Relaxed point defects in AsSb3Ga4 (P63mc)

Each is one defect in a periodic cell, named by the atoms that it adds and removes. Nearby atoms may have rearranged, and its site needn't be the most stable one. Unless it was free, the lattice is the bulk crystal's, which may come from another functional.

One interstitial As atom (As7Ga24Sb18, charge -1), loosely relaxed in r2SCAN+rVV10:
49
Lattice="8.4407 0 -6.9655 -4.2204 7.3099 -6.9655 4.2204 7.3099 6.9655" pbc="T T T"
Ga 3.867 9.565 -10.325
Sb 2.161 6.12 -7.793
Sb 6.46 6.105 -7.797
Sb 4.22 9.804 -7.754
Ga 1.999 8.647 -6.993
Ga 6.44 8.602 -6.968
Ga 6.289 1.331 -6.933
Ga 4.32 4.791 -6.945
Ga 0.056 4.95 -6.785
Ga 4.319 12.238 -6.81
As 9.651 4.502 -4.937
As 7.29 4.164 -4.604
Sb 1.923 8.553 -4.37
Sb 6.033 0.947 -4.316
Sb 4.08 4.846 -4.328
As -0.115 4.851 -4.334
Sb 6.31 8.489 -4.321
Sb -2.248 8.594 -4.318
As 4.234 12.031 -4.345
Sb 8.443 12.149 -4.317
Ga 1.895 6.05 -3.679
Ga -2.057 6.098 -3.484
Ga 4.122 9.714 -3.51
Ga 2.349 13.333 -3.483
Ga 6.3 6 -3.412
Ga 6.181 13.141 -3.448
Ga 4.104 2.436 -3.308
Ga 8.388 9.732 -3.319
Ga -0.142 9.809 -3.33
Sb 2.381 6.282 -1.125
Sb 0.007 2.555 -0.91
Sb 10.602 6.142 -0.881
Sb 4.254 9.867 -0.865
As 4.2 2.511 -0.84
Sb 6.437 6.127 -0.806
As -0.006 9.813 -0.849
As 8.485 9.787 -0.845
Sb 2.199 13.456 -0.845
Ga 0.344 5.069 -0.141
Ga 2.051 8.674 -0.07
Ga 2.178 1.354 0.001
Ga 4.298 4.84 0.012
Ga 6.455 8.644 -0.017
Ga 0.061 12.141 -0.009
Sb 6.288 8.519 2.618
Sb 2.03 8.594 2.567
Sb 4.38 4.927 2.66
Ga 2.183 6.166 3.444
Ga 4.15 9.815 3.435

One interstitial As atom (As7Ga24Sb18, charge -3), loosely relaxed in r2SCAN+rVV10:
49
Lattice="8.4407 0 -6.9655 -4.2204 7.3099 -6.9655 4.2204 7.3099 6.9655" pbc="T T T"
Ga 2.578 6.317 -10.245
Sb 6.381 6.05 -7.912
Sb 4.287 9.842 -7.886
Sb 2.235 6.204 -7.675
Ga -1.991 8.504 -7.068
Ga 6.44 8.56 -7.058
Ga 4.278 4.737 -6.967
Ga 0.093 4.864 -6.891
Ga 8.456 4.885 -6.858
Ga 2.09 8.757 -6.764
Ga 4.292 12.196 -6.572
As 2.418 11.13 -5.251
Sb 6.377 1.32 -4.355
As -0.066 4.591 -4.434
As 8.138 4.919 -4.415
Sb -2.107 8.493 -4.414
Sb 6.204 8.59 -4.416
Sb 8.559 12.142 -4.447
Sb 4.088 4.724 -4.325
Sb 2.06 8.259 -4.166
As 4.886 12.584 -4.181
Ga 4.194 10.217 -3.703
Ga 2.449 13.124 -3.716
Ga 8.455 2.616 -3.568
Ga -1.942 5.954 -3.609
Ga 10.132 5.962 -3.581
Ga 1.812 5.776 -3.521
Ga 6.151 6.095 -3.51
Ga -0.011 9.71 -3.417
Ga 8.357 9.724 -3.415
Ga 4.186 2.308 -3.303
Sb 4.234 9.822 -1.024
Sb 2.214 13.316 -1.018
Sb 0.008 2.436 -0.905
Sb 2.145 6.005 -0.882
Sb 6.416 6.067 -0.894
Sb 10.466 6.076 -0.942
As 0.001 9.73 -0.915
As 8.46 9.746 -0.913
As 4.243 2.41 -0.828
Ga 2.053 8.556 -0.157
Ga 0.015 12.112 -0.169
Ga 10.485 8.546 -0.052
Ga 6.41 8.589 -0.118
Ga 4.323 4.727 0.132
Sb 1.959 8.429 2.518
Sb 6.341 8.392 2.555
Sb 3.954 4.918 2.753
Ga 4.132 9.598 3.408

One interstitial As atom (As7Ga24Sb18, charge +2, atomic moments summing to 0.6 μB), loosely relaxed in r2SCAN+rVV10:
49
Lattice="8.4407 0 -6.9655 -4.2204 7.3099 -6.9655 4.2204 7.3099 6.9655" pbc="T T T"
As 4.207 7.507 -10.255
Sb 2.146 6.108 -7.901
Sb 6.398 6.101 -7.869
Sb 4.257 9.867 -7.785
Ga 4.271 4.776 -7.042
Ga 2.052 8.608 -7.037
Ga 6.478 8.618 -7.048
Ga 0.073 4.888 -6.869
Ga 4.231 12.271 -6.809
Sb 6.185 1.162 -4.427
As 0.086 4.75 -4.414
Sb 4.206 4.805 -4.395
As 8.387 5.007 -4.416
Sb -2.049 8.507 -4.426
Sb 2.016 8.456 -4.401
Sb 6.33 8.568 -4.402
As 4.009 12.056 -4.378
Sb 8.375 12.075 -4.382
Ga 6.003 13.141 -3.573
Ga -1.913 5.828 -3.549
Ga 2.012 5.977 -3.53
Ga 10.428 6.032 -3.508
Ga 6.346 6.069 -3.548
Ga 4.138 9.738 -3.537
Ga 2.09 13.318 -3.502
Ga 8.399 2.807 -3.444
Ga 4.161 2.455 -3.255
Ga 8.427 9.664 -3.297
Ga 0.034 9.76 -3.274
Sb 0.044 2.533 -0.917
Sb 2.139 6.123 -0.899
Sb 6.38 6.108 -0.91
Sb 10.555 6.09 -0.871
As 8.491 9.748 -0.855
Sb 4.269 9.794 -0.901
Sb 2.177 13.377 -0.873
As 4.237 2.468 -0.82
As 0.064 9.78 -0.845
Ga 2.195 1.269 -0.128
Ga 6.469 8.594 -0.067
Ga 10.56 8.599 -0.122
Ga 0.038 12.114 -0.056
Ga 4.262 4.821 -0.049
Ga 2.091 8.614 -0.044
Ga 0.068 4.933 0.093
Sb 4.146 4.823 2.589
Sb 2.064 8.519 2.593
Sb 6.399 8.484 2.58
Ga 4.243 9.758 3.406

One interstitial As atom (As7Ga24Sb18, charge -2, atomic moments summing to 0.5 μB), loosely relaxed in r2SCAN+rVV10:
49
Lattice="8.4407 0 -6.9655 -4.2204 7.3099 -6.9655 4.2204 7.3099 6.9655" pbc="T T T"
Ga 2.534 6.306 -10.293
Sb 6.378 6.048 -7.897
Sb 4.276 9.818 -7.877
Sb 2.208 6.174 -7.717
Ga -2.014 8.508 -7.062
Ga 6.441 8.557 -7.051
Ga 4.27 4.748 -6.967
Ga 0.072 4.853 -6.9
Ga 8.452 4.882 -6.846
Ga 2.059 8.71 -6.828
Ga 4.321 12.185 -6.624
As 2.419 11.081 -5.307
Sb 6.348 1.331 -4.353
As -0.026 4.652 -4.427
As 8.202 4.922 -4.396
Sb -2.13 8.491 -4.406
Sb 6.243 8.57 -4.407
Sb 8.567 12.142 -4.435
Sb 4.135 4.75 -4.321
Sb 2.023 8.3 -4.212
As 4.85 12.505 -4.187
Ga 4.183 10.114 -3.72
Ga 2.428 13.117 -3.724
Ga 8.438 2.615 -3.563
Ga -1.938 5.958 -3.589
Ga 10.188 5.999 -3.555
Ga 1.881 5.798 -3.492
Ga 6.22 6.079 -3.489
Ga -0.051 9.713 -3.405
Ga 8.367 9.735 -3.394
Ga 4.164 2.326 -3.308
Sb 4.218 9.794 -1.019
Sb 2.201 13.321 -1.021
Sb 0.001 2.449 -0.904
Sb 2.127 6.024 -0.863
Sb 6.41 6.064 -0.862
Sb 10.495 6.094 -0.92
As -0.007 9.74 -0.91
As 8.45 9.753 -0.902
As 4.219 2.408 -0.838
Ga 2.035 8.568 -0.13
Ga 6.407 8.595 -0.105
Ga 0.026 12.107 -0.143
Ga 10.476 8.57 -0.044
Ga 4.294 4.723 0.095
Sb 1.987 8.474 2.543
Sb 6.339 8.397 2.556
Sb 3.989 4.909 2.717
Ga 4.161 9.652 3.408

One interstitial Sb atom (As6Ga24Sb19, charge +1), loosely relaxed in r2SCAN+rVV10:
49
Lattice="8.4407 0 -6.9655 -4.2204 7.3099 -6.9655 4.2204 7.3099 6.9655" pbc="T T T"
Sb 2.051 5.991 -7.902
Sb 6.395 6.17 -7.783
Sb 4.231 9.834 -7.67
Ga 1.748 8.537 -7.295
Ga 4.268 4.861 -6.978
Ga 6.234 1.291 -6.927
Ga 6.586 8.685 -6.943
Ga -0.038 4.847 -6.802
Ga 4.203 12.285 -6.766
Ga 8.432 4.876 -6.746
Sb 3.73 8.102 -5.262
Sb 0.981 7.993 -4.742
Sb 6.218 1.193 -4.285
As -0.177 4.663 -4.336
As 8.361 4.819 -4.266
Sb 4.198 4.918 -4.342
Sb 6.686 8.657 -4.269
As 4.153 12.226 -4.339
Sb 8.431 12.173 -4.331
Sb -2.183 8.616 -4.24
Ga 1.829 5.798 -3.493
Ga 10.384 5.967 -3.466
Ga -2.064 6.065 -3.475
Ga 6.414 6.123 -3.492
Ga 4.457 9.947 -3.546
Ga 6.187 13.285 -3.549
Ga 2.148 13.397 -3.481
Ga 4.151 2.479 -3.368
Ga 8.303 2.485 -3.442
Ga -0.017 9.859 -3.274
Ga 8.724 9.822 -3.224
As 4.052 2.593 -0.914
Sb 2.028 6.11 -0.867
Sb 6.361 6.148 -0.86
Sb 4.21 9.774 -0.932
Sb -0.056 2.494 -0.837
Sb 10.529 6.102 -0.828
As 8.483 9.818 -0.794
As 0.101 9.865 -0.848
Sb 2.16 13.483 -0.834
Ga 6.429 8.655 -0.069
Ga 4.214 4.898 -0.036
Ga 2.05 8.608 -0.045
Ga 0.053 12.175 0
Ga 2.135 1.344 0.053
Sb 4.184 4.897 2.607
Sb 2.135 8.434 2.599
Sb 6.351 8.559 2.576
Ga 4.196 9.694 3.49

One interstitial Sb atom (As6Ga24Sb19, charge +3), relaxed in r2SCAN+rVV10:
49
Lattice="8.4407 0 -6.9655 -4.2204 7.3099 -6.9655 4.2204 7.3099 6.9655" pbc="T T T"
Sb 4.199 7.304 -9.698
Sb 2.105 6.069 -7.874
Sb 6.403 6.106 -7.857
Sb 4.26 9.83 -7.879
Ga 4.268 4.738 -7.007
Ga 2.032 8.614 -7.012
Ga 6.519 8.652 -7.034
Sb 6.231 1.212 -4.375
As 0.127 4.741 -4.437
Sb 4.224 4.809 -4.381
As 8.388 5.07 -4.439
Sb 2.022 8.482 -4.391
Sb -2.088 8.561 -4.378
Sb 6.344 8.597 -4.403
As 3.99 12.043 -4.446
Sb 8.392 12.082 -4.38
Ga 8.396 2.813 -3.602
Ga -1.816 5.882 -3.583
Ga 2.039 6.003 -3.559
Ga 6.341 6.108 -3.569
Ga 4.152 9.746 -3.558
Ga 5.957 13.154 -3.608
Ga 10.443 6.066 -3.542
Ga 2.089 13.326 -3.534
Ga 4.159 2.441 -3.27
Ga 8.443 9.671 -3.278
Ga 0.018 9.765 -3.302
Sb 0.039 2.487 -0.908
Sb 2.12 6.128 -0.931
Sb 6.344 6.122 -0.938
Sb 10.539 6.066 -0.899
As 0.094 9.797 -0.86
Sb 4.279 9.753 -0.931
Sb 2.162 13.411 -0.899
As 4.238 2.481 -0.833
As 8.501 9.73 -0.841
Ga 2.219 1.283 -0.091
Ga 4.238 4.824 -0.059
Ga 6.476 8.594 -0.05
Ga 10.545 8.56 -0.094
Ga 0.035 12.133 -0.081
Ga 2.09 8.606 -0.05
Ga 0.111 4.881 0.089
Ga 8.412 4.971 0.093
Ga 4.185 12.125 0.086
Sb 4.143 4.83 2.575
Sb 6.385 8.495 2.582
Sb 2.081 8.552 2.583
Ga 4.244 9.754 3.417

One interstitial Sb atom (As6Ga24Sb19, charge -1), loosely relaxed in r2SCAN+rVV10:
49
Lattice="8.4407 0 -6.9655 -4.2204 7.3099 -6.9655 4.2204 7.3099 6.9655" pbc="T T T"
Ga 3.855 9.558 -10.346
Sb 2.16 6.128 -7.795
Sb 6.424 6.117 -7.813
Sb 4.232 9.836 -7.777
Ga 6.435 8.612 -6.977
Ga 2.018 8.662 -7.005
Ga 6.294 1.396 -6.884
Ga 4.307 4.782 -6.943
Ga 0.057 4.956 -6.784
Ga 4.327 12.262 -6.815
Sb 9.673 4.48 -4.922
As 7.135 4.11 -4.634
Sb 1.926 8.562 -4.382
As 4.254 12.008 -4.353
Sb 6.001 0.936 -4.29
As -0.112 4.833 -4.338
Sb 4.045 4.848 -4.333
Sb -2.246 8.544 -4.312
Sb 6.301 8.473 -4.329
Sb 8.446 12.123 -4.309
Ga 1.872 6.062 -3.704
Ga -2.055 6.055 -3.489
Ga 4.126 9.7 -3.5
Ga 2.397 13.318 -3.468
Ga 6.273 5.986 -3.421
Ga 6.19 13.123 -3.447
Ga 4.079 2.447 -3.291
Ga 8.379 9.707 -3.316
Ga -0.148 9.805 -3.34
Sb 2.418 6.312 -1.163
Sb 0.009 2.558 -0.943
As -0.006 9.812 -0.856
Sb 4.256 9.87 -0.857
As 4.203 2.519 -0.826
Sb 6.439 6.127 -0.818
Sb 10.641 6.19 -0.789
As 8.479 9.784 -0.845
Sb 2.208 13.468 -0.838
Ga 0.322 5.104 -0.278
Ga 2.048 8.674 -0.068
Ga 2.176 1.369 0.01
Ga 4.296 4.847 0.02
Ga 6.456 8.636 -0.017
Ga 0.086 12.131 0.006
Sb 6.296 8.491 2.615
Sb 2.034 8.595 2.569
Sb 4.415 4.941 2.68
Ga 4.16 9.794 3.407
Ga 2.277 6.233 3.572

One interstitial Sb atom (As6Ga24Sb19, charge -3), loosely relaxed in r2SCAN+rVV10:
49
Lattice="8.4407 0 -6.9655 -4.2204 7.3099 -6.9655 4.2204 7.3099 6.9655" pbc="T T T"
Sb 5.11 7.111 -11.537
Ga 4.209 9.561 -10.505
Sb 2.041 6.081 -7.9
Sb 4.275 9.701 -7.868
Sb 6.372 6 -7.783
Ga 2.026 8.609 -7.055
Ga 4.185 4.788 -7.034
Ga -2.012 8.572 -6.954
Ga 6.45 8.501 -6.939
Ga 4.187 12.143 -6.892
Ga 0.013 4.879 -6.766
Ga 8.436 4.864 -6.682
Sb -1.886 9.979 -4.731
Sb 8.024 11.942 -4.498
Sb 6.144 1.189 -4.356
Sb 4.314 4.912 -4.393
Sb 2.025 8.513 -4.392
As 3.978 12.152 -4.423
As 0.138 4.78 -4.322
Sb 6.265 8.617 -4.311
As 8.357 4.864 -4.238
Ga 10.46 5.996 -3.606
Ga 5.961 13.25 -3.588
Ga -0.058 2.505 -3.468
Ga 2.121 6.006 -3.528
Ga 6.443 6.157 -3.528
Ga 4.079 9.875 -3.509
Ga 4.203 2.574 -3.335
Ga -1.257 6.457 -3.253
Ga 8.408 9.686 -3.276
Ga -0.275 8.666 -3.166
As 4.239 2.513 -0.903
Sb 6.322 6.1 -0.888
Sb 10.482 6.088 -0.937
As -0.012 9.623 -0.918
Sb 4.186 9.79 -0.858
Sb -0.028 2.463 -0.837
Sb 2.077 6.044 -0.842
As 8.417 9.754 -0.836
Sb 2.119 13.373 -0.798
Ga -0.095 11.988 -0.157
Ga 2.008 8.553 -0.021
Ga 6.411 8.587 -0.01
Ga 10.449 8.56 -0.012
Ga 4.24 4.818 0.094
Sb 2.038 8.544 2.62
Sb 6.354 8.67 2.645
Sb 4.331 4.875 2.728
Ga 6.401 6.199 3.502

One interstitial Sb atom (As6Ga24Sb19, charge +2, atomic moments summing to 0.5 μB), relaxed in r2SCAN+rVV10:
49
Lattice="8.4407 0 -6.9655 -4.2204 7.3099 -6.9655 4.2204 7.3099 6.9655" pbc="T T T"
Sb 4.198 7.346 -9.681
Sb 2.116 6.08 -7.903
Sb 6.409 6.1 -7.893
Sb 4.255 9.884 -7.859
Ga 6.337 1.283 -7.053
Ga 4.272 4.754 -7.017
Ga 2.045 8.63 -7.024
Ga 6.489 8.644 -7.046
Ga -0.007 4.839 -6.892
Sb 6.252 1.196 -4.373
As 0.145 4.749 -4.449
Sb 4.247 4.783 -4.383
As 8.39 5.067 -4.431
Sb -2.105 8.538 -4.384
Sb 2.029 8.468 -4.399
Sb 6.333 8.579 -4.404
As 3.948 12.047 -4.404
Sb 8.414 12.064 -4.391
Ga 5.99 13.115 -3.668
Ga 8.408 2.817 -3.568
Ga -1.851 5.833 -3.63
Ga 2.063 5.988 -3.569
Ga 6.343 6.095 -3.554
Ga 4.143 9.745 -3.561
Ga 10.433 6.061 -3.513
Ga 2.057 13.321 -3.512
Ga 4.179 2.415 -3.274
Ga 0.006 9.732 -3.32
Ga 8.434 9.667 -3.294
Sb 0.042 2.527 -0.914
Sb 2.133 6.134 -0.936
Sb 6.363 6.127 -0.92
Sb 10.536 6.09 -0.869
As 0.074 9.781 -0.876
Sb 4.274 9.765 -0.929
Sb 2.151 13.41 -0.886
As 4.234 2.483 -0.83
As 8.5 9.739 -0.846
Ga 2.207 1.292 -0.095
Ga 2.084 8.612 -0.053
Ga 0.03 12.113 -0.075
Ga 4.247 4.83 -0.05
Ga 6.474 8.602 -0.048
Ga 0.106 4.922 0.097
Ga 8.42 4.971 0.145
Sb 4.125 4.815 2.588
Sb 2.079 8.541 2.585
Sb 6.381 8.488 2.589
Ga 4.243 9.766 3.405

One interstitial Sb atom (As6Ga24Sb19, charge -2, atomic moments summing to 0.5 μB), loosely relaxed in r2SCAN+rVV10:
49
Lattice="8.4407 0 -6.9655 -4.2204 7.3099 -6.9655 4.2204 7.3099 6.9655" pbc="T T T"
Sb 5.166 7.109 -11.726
Sb 2.01 6.084 -7.875
Sb 4.275 9.736 -7.863
Sb 6.321 6.03 -7.791
Ga 8.328 11.98 -7.091
Ga 4.159 4.787 -7.036
Ga 2.04 8.615 -7.049
Ga 6.447 8.525 -6.934
Ga 4.187 12.163 -6.865
Ga -0.01 4.869 -6.754
Ga 8.413 4.889 -6.74
Sb -1.854 9.897 -4.657
Sb 4.283 4.85 -4.402
Sb 2.04 8.496 -4.397
Sb 8.057 11.947 -4.45
As 4.003 12.141 -4.39
Sb 6.191 1.162 -4.341
As 0.114 4.748 -4.319
As 8.334 4.906 -4.289
Sb 6.267 8.597 -4.306
Ga 2.102 5.979 -3.558
Ga 10.442 5.994 -3.582
Ga 5.985 13.234 -3.553
Ga 8.384 2.447 -3.549
Ga -0.045 2.467 -3.471
Ga 6.382 6.123 -3.527
Ga 4.095 9.851 -3.496
Ga 4.194 2.506 -3.358
Ga 2.163 13.417 -3.403
Ga -1.295 6.422 -3.264
Ga 8.41 9.663 -3.258
Ga -0.23 8.592 -3.113
As 4.314 2.592 -0.93
Sb 2.052 6.071 -0.881
Sb 6.342 6.12 -0.894
Sb 10.478 6.092 -0.919
As -0.005 9.624 -0.901
Sb -0.016 2.485 -0.845
Sb 4.195 9.787 -0.849
As 8.432 9.753 -0.82
Sb 2.093 13.42 -0.704
Ga 2.303 1.413 -0.085
Ga 4.228 4.905 0.039
Ga 2.015 8.56 -0.009
Ga 6.423 8.593 -0.005
Ga 10.472 8.566 -0.002
Sb 2.036 8.527 2.627
Sb 6.348 8.582 2.649
Sb 4.27 4.842 2.674

One interstitial Ga atom (As6Ga25Sb18, charge +3), loosely relaxed in r2SCAN+rVV10:
49
Lattice="8.4407 0 -6.9655 -4.2204 7.3099 -6.9655 4.2204 7.3099 6.9655" pbc="T T T"
Sb 4.379 9.896 -7.874
Sb 2.122 6.048 -7.846
Sb 6.365 6.09 -7.833
Ga 2.254 8.579 -7.21
Ga 4.265 4.757 -6.995
Ga 6.48 8.566 -6.982
Ga 0.028 4.903 -6.807
Ga 8.466 4.965 -6.794
Ga 4.268 12.285 -6.822
Ga -0.024 8.729 -5.686
Sb 6.318 1.172 -4.389
As -0.033 4.834 -4.353
Sb 4.196 4.775 -4.356
As 8.391 4.949 -4.352
Sb 6.297 8.501 -4.361
As 4.216 12.241 -4.377
Sb 2.158 8.451 -4.285
Sb 8.423 12.081 -4.349
Sb -2.218 8.476 -4.244
Ga 2.152 13.296 -3.553
Ga 4.169 2.313 -3.506
Ga -0.046 2.515 -3.522
Ga 8.288 2.666 -3.549
Ga -2.053 5.919 -3.486
Ga 1.988 5.904 -3.498
Ga 6.337 6.015 -3.491
Ga 10.449 6.012 -3.521
Ga 4.307 9.978 -3.513
Ga 6.263 13.305 -3.516
Ga 8.4 9.679 -3.334
Ga -0.034 9.742 -3.142
As 4.305 2.52 -0.985
Sb -0.064 2.588 -0.88
Sb 2.101 6.11 -0.865
Sb 6.376 6.103 -0.868
Sb 10.57 6.112 -0.895
Sb 4.24 9.823 -0.887
As 8.455 9.753 -0.878
Sb 2.149 13.329 -0.909
As 0.061 9.75 -0.734
Ga 2.069 1.243 -0.282
Ga 6.442 8.605 -0.074
Ga 10.472 8.591 -0.062
Ga 4.246 4.835 -0.038
Ga 2.108 8.592 0
Ga 0.002 12.113 -0.009
Sb 4.186 4.763 2.608
Sb 2.065 8.51 2.627
Sb 6.256 8.474 2.567

One interstitial Ga atom (As12Ga49Sb36, charge +1), relaxed in r2SCAN+rVV10:
97
Lattice="0 0 13.931 12.6611 7.3099 0 0 14.6198 0" pbc="T T T"
Ga 8.411 4.862 0.096
Ga 4.238 12.173 0.101
Ga 12.656 12.211 0.102
Sb 2.149 1.242 2.585
Sb 4.185 4.833 2.598
As 8.342 4.818 2.561
Sb 6.364 8.525 2.589
Sb 10.511 8.535 2.602
Sb 2.086 8.556 2.591
As 4.298 12.124 2.564
Sb 8.451 12.148 2.591
As 12.646 12.281 2.566
Sb 6.279 15.829 2.596
Sb 10.564 15.872 2.59
Sb 12.647 19.454 2.603
Ga 0.007 2.669 3.388
Ga 6.384 6.033 3.43
Ga 2.021 6.067 3.435
Ga 4.241 9.817 3.436
Ga 2.314 13.29 3.388
Ga 6.267 13.336 3.435
Ga 10.621 13.383 3.436
Ga 8.415 17.133 3.43
Ga 10.328 20.58 3.415
Ga 0 9.731 3.637
Ga 8.429 9.751 3.636
Ga 4.233 17.061 3.641
Ga 12.651 7.306 4.462
As 4.236 2.446 6.097
Sb 0.009 2.502 6.082
Sb 2.091 6.082 6.072
Sb 6.354 6.092 6.072
Sb 10.493 6.06 6.1
As 0.006 9.734 6.093
Sb 4.224 9.771 6.076
As 8.431 9.76 6.092
Sb 2.169 13.379 6.082
Sb 6.314 13.391 6.071
Sb 10.572 13.394 6.077
Sb 8.45 17.08 6.071
Ga 2.22 1.287 6.933
Ga 4.215 4.778 6.913
Ga 2.02 8.576 6.919
Ga 6.413 8.586 6.917
Ga 10.435 8.597 6.929
Ga 8.433 12.086 6.919
Ga 6.243 15.886 6.914
Ga 10.638 15.889 6.916
Ga 12.657 19.364 6.929
Ga 8.377 4.841 7.122
Ga 4.262 12.156 7.122
Ga 12.655 12.239 7.122
Sb 2.137 1.234 9.572
Sb 4.207 4.835 9.553
As 8.423 4.864 9.579
Sb 2.075 8.54 9.558
Sb 6.357 8.542 9.554
Sb 10.515 8.538 9.57
Sb 8.434 12.144 9.557
As 4.218 12.175 9.58
As 12.653 12.186 9.581
Sb 6.295 15.841 9.554
Sb 10.574 15.854 9.554
Sb 12.651 19.454 9.57
Ga -0.001 2.539 10.392
Ga 2.023 6.042 10.393
Ga 6.404 6.041 10.389
Ga 4.221 9.837 10.39
Ga 2.199 13.347 10.392
Ga 6.246 13.345 10.392
Ga 10.63 13.355 10.39
Ga 8.435 17.144 10.39
Ga 10.453 20.652 10.392
Ga 8.439 9.743 10.593
Ga 4.227 17.055 10.586
Ga 12.659 17.05 10.592
Sb 0.006 2.483 13.043
Sb 2.097 6.087 13.033
Sb 6.346 6.087 13.032
Sb 10.516 6.072 13.042
Sb 4.227 9.77 13.031
Sb 2.15 13.387 13.043
Sb 6.32 13.394 13.032
Sb 10.572 13.399 13.032
Sb 8.445 17.077 13.033
As 4.23 2.443 13.054
As 8.447 9.749 13.062
As 0.005 9.751 13.062
Ga 2.193 1.272 13.849
Ga 4.212 4.772 13.882
Ga 2.02 8.583 13.878
Ga 6.416 8.582 13.878
Ga 10.467 8.573 13.863
Ga 8.439 12.082 13.878
Ga 6.237 15.887 13.881
Ga 10.636 15.894 13.879
Ga 12.655 19.401 13.863

Sb in place of one Ga atom (As12Ga47Sb37, charge +2), relaxed in r2SCAN+rVV10:
96
Lattice="0 0 13.931 12.6611 7.3099 0 0 14.6198 0" pbc="T T T"
Ga 4.283 4.735 0.006
Ga 10.383 8.548 0.006
Ga 2.017 8.664 0.004
Ga 8.368 12.035 0.007
Ga 2.273 15.873 0.01
Ga 10.654 15.976 0.008
Sb 0 4.877 0.124
Ga 8.436 4.876 0.157
Ga 4.216 12.189 0.158
Sb 4.227 4.834 2.631
As 8.428 4.869 2.614
Sb 6.348 8.544 2.607
Sb 10.494 8.523 2.631
Sb 2.078 8.56 2.628
Sb 8.405 12.142 2.632
As 4.208 12.18 2.615
Sb 2.15 15.846 2.631
Sb 6.301 15.847 2.606
Sb 10.576 15.874 2.631
Sb 12.649 19.466 2.606
As 12.652 12.181 2.778
Ga 6.432 6.052 3.449
Ga 2.195 13.336 3.448
Ga 8.427 17.166 3.449
Ga 2.08 6.077 3.468
Ga 12.654 9.771 3.464
Ga 4.234 9.857 3.452
Ga 6.213 13.357 3.453
Ga 10.569 13.385 3.465
Ga 10.452 20.634 3.453
Ga 8.425 9.739 3.649
Ga 0.002 9.765 3.648
Ga 4.236 17.05 3.646
Sb 0.004 2.466 6.108
Sb 2.096 6.088 6.109
Sb 6.368 6.088 6.089
Sb 10.523 6.076 6.091
As 8.439 9.749 6.103
As 0.005 9.762 6.103
Sb 4.23 9.792 6.091
Sb 2.141 13.394 6.089
Sb 6.298 13.392 6.091
Sb 10.572 13.399 6.109
As 4.231 17.06 6.102
Sb 8.444 17.1 6.09
Ga 4.231 4.77 6.914
Ga 2.02 8.6 6.914
Ga 6.41 8.584 6.921
Ga 10.446 8.573 6.916
Ga 8.419 12.078 6.915
Ga 2.208 15.889 6.916
Ga 6.243 15.891 6.92
Ga 10.635 15.911 6.916
Ga 12.656 19.402 6.922
Ga 8.433 4.878 7.118
Ga 4.211 12.19 7.119
Ga 12.657 12.19 7.097
Sb 4.225 4.836 9.562
As 8.43 4.87 9.582
Sb 6.345 8.542 9.565
Sb 10.497 8.527 9.566
Sb 2.077 8.556 9.562
Sb 8.41 12.143 9.564
As 4.208 12.182 9.583
As 12.654 12.183 9.581
Sb 2.144 15.844 9.565
Sb 6.295 15.848 9.567
Sb 10.569 15.872 9.565
Sb 12.648 19.465 9.569
Ga 2.028 6.046 10.338
Ga 12.654 9.836 10.329
Ga 10.623 13.355 10.329
Ga 6.422 6.047 10.402
Ga 4.224 9.852 10.403
Ga 2.194 13.344 10.406
Ga 6.226 13.353 10.404
Ga 8.43 17.161 10.404
Ga 10.454 20.649 10.406
Ga 4.222 2.436 10.584
Ga 8.429 9.743 10.584
Ga 12.659 17.062 10.584
Sb 0 2.29 13.006
Sb 6.372 6.09 13.049
Sb 2.25 6.177 13.008
Sb 6.303 13.399 13.049
Sb 10.422 13.48 13.008
As 8.429 9.743 13.052
As 0.01 9.77 13.052
Sb 4.238 9.791 13.05
Sb 2.146 13.398 13.054
As 4.24 17.062 13.052
Sb 8.447 17.097 13.051
Sb 10.53 20.693 13.051
Ga 6.407 8.579 13.905
Ga 0 12.098 13.901
Ga 6.248 15.891 13.902
